Relaxed point defects in NaGeSiN3 (Cm)

Each is one defect in a periodic cell, named by the atoms that it adds and removes. Nearby atoms may have rearranged, and its site needn't be the most stable one. Unless it was free, the lattice is the bulk crystal's, which may come from another functional.

Ge in place of one N atom (Ge13N35Na12Si12, charge -3), loosely relaxed in r2SCAN:
72
Lattice="0 -9.6572 0 8.4464 -4.8286 0.0087 -0.0419 0 9.9968" pbc="T T T"
Na 1.064 -9.586 0.038
Na 6.503 -9.605 0.009
N 3.943 -9.617 0.122
N 1.063 -4.757 0.067
N 6.856 -4.794 0.085
N 2.397 -7.068 0.287
N 5.032 -12.27 0.511
N 7.841 -11.796 0.495
N 5.099 -7.065 0.521
N 2.217 -2.229 0.504
N 7.852 -7.4 0.585
Na 1.987 -5.036 2.216
Ge 7.622 -11.275 2.322
Ge 4.804 -6.548 2.316
Ge 4.844 -3.22 2.297
Ge 1.762 -8.195 2.374
Ge 7.616 -8.072 2.356
Na 7.541 -4.832 2.363
Ge 1.915 -1.841 2.369
Na 4.478 -9.682 2.453
N 6.779 -9.672 2.481
N 4.193 -4.87 2.489
N 6.479 -12.539 3.121
N 3.578 -7.642 3.114
N 6.486 -6.796 3.139
N 0.854 -3.26 3.133
N 3.637 -2.139 3.112
N 0.782 -6.668 3.171
Ge 1.357 -9.919 3.849
Si 6.405 -12.835 4.833
Si 3.52 -11.209 4.772
Si 3.653 -8.051 4.786
Si 6.492 -6.427 4.834
Si 0.84 -6.451 4.865
Na 3.653 -4.78 4.95
Si 0.862 -3.277 4.883
Na 6.478 -9.669 4.958
N 4.101 -9.642 5.183
N 6.512 -4.803 5.272
N 0.959 -4.874 5.378
N 4.935 -12.204 5.5
N 7.746 -11.897 5.529
N 7.781 -7.431 5.528
N 4.967 -7.023 5.484
N 2.172 -7.414 5.561
N 2.272 -2.514 5.683
Na 0.181 -9.206 5.774
Ge 7.571 -11.282 7.295
Ge 2.029 -7.96 7.346
Ge 7.581 -8.001 7.306
Ge 4.796 -6.464 7.26
Ge 4.738 -3.158 7.261
Ge 1.971 -1.654 7.313
Na 4.661 -9.707 7.423
Na 1.842 -4.757 7.499
N 6.898 -9.641 7.597
N 4.109 -4.825 7.593
N 1.334 -9.633 7.65
Na 7.402 -4.84 7.733
N 6.391 -12.473 8.114
N 3.714 -7.735 8.055
N 0.76 -6.804 8.086
N 6.419 -6.814 8.143
N 0.735 -2.762 8.147
N 3.6 -11.638 8.155
Si 6.516 -12.807 9.821
Si 3.683 -11.262 9.849
Si 3.7 -7.954 9.802
Si 0.908 -6.396 9.776
Si 0.847 -3.141 9.826
Si 6.527 -6.445 9.853
Na 3.643 -4.891 9.965

Ge in place of one N atom (Ge13N35Na12Si12, charge +2, atomic moments summing to 0.8 μB), loosely relaxed in r2SCAN:
72
Lattice="0 -9.6572 0 8.4464 -4.8286 0.0087 -0.0419 0 9.9968" pbc="T T T"
N 1.219 -4.83 0.14
N 4.007 -9.66 0.156
N 6.902 -4.83 0.165
N 5.01 -12.322 0.505
N 7.814 -11.813 0.531
N 2.185 -7.48 0.492
N 7.816 -7.503 0.531
N 5.011 -6.998 0.509
N 2.19 -2.186 0.493
Ge 7.576 -11.28 2.316
Ge 7.576 -8.039 2.315
Ge 2.027 -7.855 2.298
Ge 4.85 -6.423 2.281
Ge 4.85 -3.233 2.279
Ge 2.026 -1.784 2.295
Na 4.61 -9.652 2.432
Na 1.876 -4.819 2.422
N 4.106 -4.828 2.533
Na 7.619 -4.835 2.455
N 6.858 -9.659 2.614
N 6.476 -12.553 3.123
N 3.66 -7.551 3.13
N 6.469 -6.776 3.128
N 0.786 -6.737 3.12
N 0.785 -2.909 3.12
N 3.658 -2.103 3.124
Ge 1.658 -9.652 4.017
Si 6.452 -12.847 4.834
Si 3.673 -11.383 4.803
N 3.518 -9.656 4.84
Si 3.673 -7.929 4.808
Si 0.845 -6.451 4.846
Si 6.45 -6.471 4.836
Si 0.844 -3.199 4.846
Na 6.595 -9.655 5
Na 3.684 -4.831 4.974
N 1.03 -4.824 5.168
N 6.397 -4.83 5.195
N 7.816 -11.965 5.541
N 2.192 -7.363 5.54
N 7.815 -7.348 5.544
N 2.187 -2.279 5.536
N 5.026 -12.104 5.568
N 5.028 -7.216 5.574
Na 0.023 -9.666 5.821
Ge 7.575 -11.311 7.31
Ge 1.963 -7.983 7.325
Ge 7.578 -8.003 7.311
Ge 4.781 -6.485 7.322
Ge 4.783 -3.174 7.317
Ge 1.965 -1.67 7.326
Na 4.613 -9.654 7.364
Na 1.822 -4.827 7.431
N 6.881 -9.657 7.476
N 4.09 -4.829 7.496
N 1.322 -9.655 7.614
Na 7.398 -4.827 7.815
N 3.604 -11.641 8.127
N 3.603 -7.675 8.132
N 0.764 -6.815 8.129
N 0.768 -2.843 8.129
N 6.408 -12.49 8.152
N 6.407 -6.828 8.153
Si 3.706 -11.283 9.825
Si 3.706 -8.037 9.827
Si 0.852 -6.44 9.822
Si 0.855 -3.22 9.822
Si 6.512 -12.851 9.854
Na 0.967 -9.66 9.935
Na 6.45 -9.663 9.935
Si 6.512 -6.467 9.855
Na 3.65 -4.833 9.938

Ge in place of one N atom (Ge13N35Na12Si12, charge +4, atomic moments summing to 0.7 μB), loosely relaxed in r2SCAN:
72
Lattice="0 -9.6572 0 8.4464 -4.8286 0.0087 -0.0419 0 9.9968" pbc="T T T"
Na 6.468 -9.715 0.013
N 4 -9.669 0.219
N 1.099 -4.855 0.229
N 5.006 -6.972 0.344
N 2.131 -7.505 0.429
N 6.687 -4.924 0.382
N 7.761 -7.527 0.516
N 2.116 -2.191 0.536
N 4.901 -12.387 0.586
N 7.772 -11.902 0.582
Ge 5.505 -5.722 1.609
Ge 1.904 -7.976 2.201
Ge 7.484 -8.057 2.31
Ge 1.906 -1.669 2.312
Ge 7.55 -11.304 2.351
Ge 4.716 -3.084 2.403
Na 4.523 -9.633 2.546
N 4.103 -4.944 2.503
Na 1.725 -4.747 2.498
N 6.812 -9.684 2.603
N 1.487 -9.62 2.687
Na 7.747 -4.725 2.794
N 0.767 -6.84 3.147
N 6.126 -6.828 3.079
N 0.625 -2.73 3.137
N 6.371 -12.527 3.165
Ge 3.973 -6.792 3.203
N 3.49 -2.054 3.216
Si 0.816 -3.184 4.827
Si 6.464 -12.852 4.882
Si 3.627 -11.313 4.905
Si 0.835 -6.457 4.863
Si 6.469 -6.452 4.873
Na 6.46 -9.719 5.011
N 3.988 -9.655 5.107
Na 0.934 -9.639 5.06
N 1.166 -4.818 5.061
N 6.8 -4.837 5.07
Si 3.659 -8.054 5.223
Na 3.57 -4.686 5.206
N 7.701 -7.541 5.475
N 4.924 -12.317 5.579
N 7.742 -11.84 5.556
N 2.094 -7.478 5.612
N 4.959 -6.982 5.629
N 2.086 -2.166 5.56
Ge 7.554 -8.068 7.277
Na 7.463 -4.777 7.297
Ge 7.511 -11.322 7.363
Ge 1.863 -8.027 7.426
Ge 4.722 -6.427 7.424
Na 1.739 -4.852 7.401
Ge 4.717 -3.182 7.396
Ge 1.887 -1.672 7.376
Na 4.611 -9.718 7.513
N 1.217 -9.681 7.645
N 6.836 -9.677 7.609
N 4.002 -4.813 7.62
N 6.468 -6.73 8.015
N 3.581 -7.731 8.109
N 0.722 -2.897 8.141
N 6.378 -12.582 8.216
N 3.543 -11.643 8.18
N 0.704 -6.795 8.153
Si 6.546 -6.601 9.677
Si 3.659 -8.064 9.822
Si 0.785 -6.454 9.841
Si 0.813 -3.248 9.842
Si 6.425 -12.855 9.919
Si 3.616 -11.282 9.875
Na 3.384 -4.782 9.891
Na 0.823 -9.688 9.989

Ge in place of one Na atom (Ge13N36Na11Si12, charge +3), loosely relaxed in r2SCAN:
72
Lattice="0 -9.6572 0 8.4464 -4.8286 0.0087 -0.0419 0 9.9968" pbc="T T T"
N 1.141 -4.828 0.183
N 6.776 -4.828 0.21
N 4.042 -9.656 0.498
N 2.121 -7.502 0.548
N 7.749 -7.5 0.549
N 2.123 -2.155 0.549
N 4.954 -12.323 0.563
N 7.75 -11.814 0.551
N 4.954 -6.989 0.563
Ge 7.487 -11.345 2.332
Ge 1.844 -8.032 2.319
Ge 7.488 -7.967 2.331
Ge 4.758 -6.437 2.337
Ge 4.758 -3.22 2.337
Ge 1.847 -1.629 2.32
Ge 4.589 -9.657 2.366
N 6.544 -9.655 2.51
Na 1.784 -4.831 2.456
Na 7.41 -4.824 2.519
N 1.196 -9.659 2.644
N 4.007 -4.829 2.66
N 3.696 -11.366 3.045
N 3.703 -7.954 3.044
N 0.718 -6.775 3.136
N 0.727 -2.896 3.131
N 6.358 -12.514 3.183
N 6.358 -6.798 3.181
Si 6.473 -12.869 4.897
Si 3.691 -11.262 4.891
Si 3.692 -8.054 4.889
Si 0.836 -6.451 4.865
Si 6.473 -6.445 4.896
Si 0.837 -3.209 4.864
Na 0.776 -9.659 5.048
Na 6.52 -9.658 5.076
Na 3.617 -4.831 5.089
N 4.051 -9.658 5.155
N 1.132 -4.83 5.158
N 6.766 -4.828 5.181
N 4.915 -12.326 5.543
N 7.749 -11.832 5.544
N 2.136 -7.499 5.49
N 7.749 -7.483 5.54
N 4.915 -6.987 5.543
N 2.135 -2.157 5.493
Ge 7.55 -11.311 7.347
Ge 1.919 -8.019 7.335
Ge 7.552 -8 7.345
Ge 1.919 -1.637 7.336
Na 4.67 -9.654 7.405
Ge 4.717 -6.472 7.368
Ge 4.718 -3.183 7.368
Na 1.758 -4.826 7.473
Na 7.413 -4.824 7.468
N 1.235 -9.656 7.574
N 6.898 -9.655 7.59
N 4.022 -4.828 7.63
N 6.364 -12.502 8.162
N 3.576 -11.564 8.192
N 3.576 -7.75 8.192
N 0.747 -6.827 8.153
N 6.363 -6.812 8.161
N 0.75 -2.83 8.153
Si 0.814 -6.447 9.849
Si 0.815 -3.209 9.848
Si 6.454 -12.873 9.853
Si 3.634 -11.323 9.905
Na 6.535 -9.66 9.901
Si 3.633 -7.99 9.905
Si 6.454 -6.441 9.853
Na 0.723 -9.663 9.955
Na 3.582 -4.829 9.995

One N vacancy (Ge24N71Na24Si24, charge +1), relaxed in r2SCAN:
143
Lattice="5.6519 9.6572 -4.9926 5.6519 -9.6572 -4.9926 -11.2409 0 -5.01" pbc="T T T"
Ge -0.811 -3.152 -12.671
Ge 2.028 -1.529 -12.683
Ge 2.028 1.53 -12.682
Ge -0.811 3.152 -12.671
Na -0.875 -0.001 -12.508
Na 4.748 0.001 -12.524
N -1.985 -1.962 -11.86
N 3.638 -1.947 -11.851
N 3.638 1.949 -11.851
N -1.984 1.961 -11.86
N 0.817 -2.687 -11.841
N 0.817 2.687 -11.841
Si -4.698 -3.218 -10.151
Si -4.698 3.218 -10.151
Si -4.71 -6.465 -10.149
Si 0.922 -3.159 -10.141
Si -1.895 -1.622 -10.149
Si 3.742 -1.62 -10.133
Si -1.894 1.622 -10.149
Si 3.742 1.621 -10.133
Si 0.922 3.16 -10.141
Si -4.71 6.466 -10.148
Na -1.896 -4.814 -9.995
Na -4.736 0 -10.007
Na 6.532 0 -9.996
Na -1.897 4.813 -9.995
N 1.226 -4.794 -9.898
N -1.551 0 -9.858
N 1.226 4.795 -9.898
N -4.385 -4.847 -9.834
Na 0.881 0 -9.841
N 4.04 0 -9.833
N 9.712 0 -9.805
N -4.386 4.847 -9.834
N -3.45 -7.551 -9.471
N -0.623 -6.984 -9.477
N -0.624 -2.65 -9.462
N 5.005 -2.662 -9.466
N -3.434 -2.168 -9.476
N 7.822 -2.157 -9.464
N 2.192 -2.14 -9.458
N 2.192 2.142 -9.458
N -3.433 2.168 -9.476
N 7.822 2.157 -9.464
N -0.625 2.651 -9.462
N 5.006 2.663 -9.465
N -0.623 6.985 -9.476
N -3.45 7.551 -9.471
Ge 1.988 -8.004 -7.667
Ge -0.839 -6.482 -7.671
Ge 4.805 -6.478 -7.661
Ge -6.45 -3.192 -7.676
Ge -0.831 -3.19 -7.661
Ge 4.805 -3.192 -7.661
Ge -3.642 -1.648 -7.671
Ge 7.607 -1.642 -7.658
Ge -3.642 1.648 -7.671
Ge 7.607 1.642 -7.658
Ge -6.45 3.192 -7.676
Ge -0.832 3.191 -7.661
Ge 4.805 3.193 -7.661
Ge -0.839 6.483 -7.67
Ge 4.805 6.479 -7.661
Ge 1.988 8.005 -7.667
Ge 1.989 -1.648 -7.641
Ge 1.989 1.649 -7.641
Na -3.791 -4.888 -7.51
Na 1.856 -4.832 -7.549
Na 7.519 -4.835 -7.519
Na -6.581 0 -7.544
Na -0.96 0 -7.507
Na 4.674 0 -7.522
Na 1.856 4.832 -7.549
Na 7.518 4.835 -7.519
Na -3.791 4.888 -7.51
N -7.101 -4.85 -7.401
N -1.519 -4.838 -7.414
N 4.118 -4.835 -7.409
N -4.319 0 -7.419
N 1.308 0 -7.389
N 6.924 0 -7.402
N -7.1 4.85 -7.401
N -1.519 4.839 -7.414
N 4.119 4.835 -7.409
N 0.801 -6.815 -6.855
N -4.811 -2.853 -6.866
N 0.814 -2.859 -6.851
N -7.632 -1.995 -6.863
N -2.002 -1.989 -6.856
N -7.632 1.995 -6.863
N -2.002 1.989 -6.856
N -4.811 2.853 -6.866
N 0.814 2.859 -6.851
N 0.801 6.816 -6.855
N 3.63 -7.678 -6.849
N 6.447 -6.819 -6.842
N 6.45 -2.861 -6.848
N 3.637 -1.986 -6.848
N 3.637 1.987 -6.848
N 6.45 2.861 -6.848
N 6.447 6.82 -6.842
N 3.629 7.679 -6.849
Si -4.726 -3.223 -5.167
Si -7.527 -1.619 -5.166
Si -1.917 -1.63 -5.152
Na -10.397 -0.001 -5.168
Si -7.527 1.62 -5.166
Si -1.916 1.63 -5.151
Si -4.726 3.224 -5.167
Si 3.716 -8.039 -5.146
Si 0.902 -6.455 -5.149
Si 0.905 -3.211 -5.144
Si 3.729 -1.627 -5.144
Si 3.729 1.627 -5.144
Si 0.906 3.212 -5.145
Si 0.902 6.456 -5.149
Si 3.716 8.04 -5.146
Na -1.93 -4.822 -5.004
Na 3.694 -4.832 -5.003
Na -4.721 0 -5.007
Na 0.865 0 -5
Na -1.931 4.822 -5.005
Na 3.695 4.831 -5.002
N 1.209 -4.834 -4.834
N -7.217 0 -4.846
N -1.638 0 -4.847
N 4.027 0 -4.837
N 1.209 4.835 -4.835
N 4.989 -7.007 -4.468
N -0.637 -2.654 -4.47
N 4.997 -2.673 -4.467
N -3.456 -2.196 -4.471
N 2.185 -2.18 -4.473
N -3.456 2.198 -4.47
N 2.185 2.18 -4.473
N -0.637 2.655 -4.47
N 4.997 2.672 -4.467
N 4.989 7.008 -4.468
Ge 1.971 -1.651 -2.679
Ge 1.971 1.651 -2.68
Na -0.98 0 -2.56
N 1.293 0 -2.458
N -4.323 0.001 -2.42

One Na vacancy (Ge24N72Na23Si24, charge -1), relaxed in r2SCAN:
143
Lattice="5.6519 9.6572 -4.9926 5.6519 -9.6572 -4.9926 -11.2409 0 -5.01" pbc="T T T"
Ge -0.812 -3.182 -12.661
Ge 1.993 -1.623 -12.681
Na -0.841 0 -12.656
Ge 1.993 1.624 -12.681
Ge -0.812 3.183 -12.662
Na 4.691 0.001 -12.521
N 1.377 0 -12.258
N 0.831 -2.843 -11.855
N -1.978 -1.964 -11.856
N -1.977 1.964 -11.856
N 0.831 2.844 -11.855
N 3.64 -1.988 -11.849
N 3.64 1.989 -11.849
Si 0.921 -3.2 -10.153
Si -1.894 -1.618 -10.15
Si 3.734 -1.621 -10.15
Si -1.894 1.618 -10.15
Si 0.921 3.201 -10.153
Si -4.712 -6.479 -10.146
Si -4.713 -3.213 -10.148
Si 3.734 1.622 -10.15
Si -4.712 3.213 -10.148
Si -4.712 6.479 -10.146
Na -1.931 -4.84 -9.997
Na -4.73 0 -10.003
Na 0.88 -0.001 -9.955
Na 6.555 0 -9.99
Na -1.931 4.839 -9.996
N -4.422 -4.838 -9.851
N -4.422 4.839 -9.851
N 1.225 -4.826 -9.841
N -1.603 0 -9.811
N 4.051 0 -9.832
N 9.549 0 -9.825
N 1.225 4.826 -9.841
N -3.415 -7.452 -9.452
N -0.621 -6.997 -9.469
N -0.623 -2.656 -9.47
N 5.004 -2.66 -9.464
N -3.438 -2.174 -9.471
N 2.193 -2.17 -9.464
N -3.437 2.175 -9.47
N 2.193 2.172 -9.464
N -0.623 2.657 -9.47
N 5.004 2.661 -9.464
N -0.621 6.998 -9.468
N -3.415 7.453 -9.452
N 7.82 -2.192 -9.449
N 7.82 2.193 -9.449
Ge 1.986 -8.011 -7.659
Ge -0.837 -6.478 -7.667
Ge 4.802 -6.475 -7.656
Ge -6.469 -3.18 -7.665
Ge -0.832 -3.18 -7.668
Ge 4.802 -3.183 -7.662
Ge -3.647 -1.647 -7.669
Ge 1.988 -1.648 -7.663
Ge 7.617 -1.643 -7.658
Ge -3.647 1.648 -7.669
Ge 1.988 1.649 -7.662
Ge 7.617 1.643 -7.658
Ge -6.469 3.18 -7.665
Ge -0.833 3.18 -7.668
Ge 4.802 3.183 -7.662
Ge -0.837 6.479 -7.668
Ge 4.802 6.476 -7.655
Ge 1.986 8.012 -7.659
Na -3.772 -4.838 -7.543
Na 1.859 -4.829 -7.529
Na 7.489 -4.832 -7.522
Na -6.59 0 -7.532
Na -0.95 0.001 -7.519
Na 4.676 0.001 -7.525
Na -3.772 4.839 -7.543
Na 1.859 4.83 -7.529
Na 7.489 4.833 -7.522
N -7.145 -4.827 -7.407
N -1.51 -4.825 -7.412
N 4.118 -4.827 -7.41
N -4.326 0 -7.418
N 1.31 0 -7.401
N 6.928 0 -7.397
N -7.145 4.828 -7.407
N -1.51 4.826 -7.412
N 4.119 4.828 -7.41
N -4.819 -2.848 -6.855
N 0.81 -2.843 -6.852
N -7.639 -1.978 -6.853
N -2.003 -1.977 -6.85
N -7.64 1.978 -6.853
N -2.003 1.977 -6.85
N -4.819 2.848 -6.856
N 0.81 2.843 -6.852
N 3.622 -7.665 -6.842
N 0.809 -6.81 -6.85
N 6.443 -6.81 -6.848
N 6.442 -2.845 -6.842
N 3.629 -1.982 -6.849
N 3.629 1.982 -6.849
N 6.442 2.846 -6.842
N 0.809 6.81 -6.85
N 6.443 6.81 -6.848
N 3.621 7.665 -6.842
Si 3.71 -8.033 -5.135
Si 0.897 -6.45 -5.144
Si -4.732 -3.204 -5.148
Si 0.903 -3.202 -5.146
Si -7.557 -1.614 -5.146
Si -1.912 -1.622 -5.139
Si 3.715 -1.627 -5.141
Si -7.557 1.615 -5.146
Si -1.912 1.622 -5.139
Si 3.715 1.627 -5.141
Si -4.732 3.204 -5.148
Si 0.903 3.202 -5.146
Si 0.897 6.45 -5.144
Si 3.71 8.033 -5.135
Na -1.941 -4.829 -5.006
Na 3.69 -4.831 -4.996
Na -4.747 0 -5.002
Na 0.875 -0.002 -4.98
Na -1.94 4.828 -5.006
Na 3.69 4.83 -4.996
N 1.197 -4.826 -4.842
N -7.206 0 -4.843
N -1.615 0 -4.82
N 4.025 0 -4.845
N 1.197 4.826 -4.842
N 4.974 -6.99 -4.458
N -0.644 -2.664 -4.47
N 4.988 -2.657 -4.458
N -3.457 -2.171 -4.47
N 2.183 -2.191 -4.466
N -3.456 2.172 -4.47
N 2.183 2.191 -4.465
N -0.644 2.665 -4.47
N 4.988 2.658 -4.458
N 4.974 6.991 -4.458
Ge 1.959 -1.637 -2.659
Ge 1.958 1.637 -2.659
N 1.284 0 -2.553
N -4.351 0 -2.421
Na -0.926 0 -2.392
